Monoclinic CaFe2I6 from first principles

This crystal was derived from PbMn2I6 (C2/m; itself a constructed crystal) by replacing Mn by Fe, then replacing Pb by Ca.

Structure relaxed by r2SCAN+rVV10 in our DFT code. Also run on that structure: the hybrid HSE06 (our DFT code).

Computing times, on virtual CPUs of a shared AMD EPYC server
Method | k-points | One run
r2SCAN+rVV10 (our DFT code) | 7×4×7 | 4.9 min on 8 CPUs
r2SCAN (our DFT code) | 7×4×7 | 4.1 min on 2 CPUs
HSE06 (our DFT code) | 7×4×7 | 9.6 min on 16 CPUs
PBEsol+DMFT (w2dynamics) | 8×4×8 | not given
One run is the wall time to compute the 9-atom cell from scratch, at fixed geometry with those k-points, plus any analysis of its bands, orbitals and charges, which differs between methods. DMFT's k-points and times are for primitive cells, which can have fewer atoms, and one run covers its bands and all the iterations of its loop.

Spin-orbit coupling is left out of the properties listed below, though the crystal holds I. The formation energy's elemental references include the I2 molecule. Bulk CaFe2I6 was computed with parallel spins. At its relaxed geometry under rVV10, the lower of two antiparallel starts ends within 15 meV per magnetic atom, so the true order is left open.

The crystal is monoclinic (C2/m). Its primitive cell in JSON:
{"lattice_angstrom": [[0.0, 4.1994, 0.0], [-2.3131, 0.0, 8.2781], [8.909, -2.0997, 0.2823]], "species": ["Fe", "Fe", "I", "I", "I", "I", "I", "I", "Ca"], "fractional": [[0.3295, 0.6628, 0.6589], [0.6705, 0.3372, 0.3411], [0.1771, 0.114, 0.3541], [0.8229, 0.886, 0.6459], [0.1688, 0.5665, 0.3376], [0.8312, 0.4335, 0.6624], [0.4941, 0.7342, 0.9882], [0.5059, 0.2658, 0.0118], [0.0, 0.0, 0.0]]}

Method | Band gap (eV) | Formation energy (eV/atom) | Spin moment per atom (μB) | Volume per atom (Å³)
r2SCAN+rVV10 | 0.90 | −1.071 | 0.89 | 34.72
HSE06 | 2.84 | n/a | 0.89 | n/a

In r2SCAN+rVV10 the valence edge is mainly Fe d; the conduction edge is mainly Fe d. In VASP, rVV10 gives a band gap of 0.00 eV (while in our DFT code it gives 0.18 eV). BEEF-vdW typically makes a semiconductor's gap 0.9 eV too narrow. BEEF-vdW in the program VASP disagrees on the band gap, giving 0.00 eV. rVV10 in our DFT code disagrees on the band gap, giving 0.18 eV. Local-orbital LDA in the program CP2K has no result, as it didn't converge within the allowed steps. Dynamical mean-field theory (PBEsol+DMFT in w2dynamics; U = 7.2 eV and J = 0.82 eV on Fe d; a static U of 3 eV on I p) describes the paramagnet at 600 K. Such results depend on U and J, and a gap is typically 0.6 eV off. The paramagnet is an insulator, whose states are 84% Fe d just below the gap and 16% just above. It has a gap of about 2.8 eV and unscreened d moments of up to 3.9 μB.

At 0 K, r2SCAN+rVV10 finds no imaginary vibration at the zone centre, though rVV10 in our DFT code finds it unstable, with imaginary vibration at the zone centre (down to 133i cm⁻¹).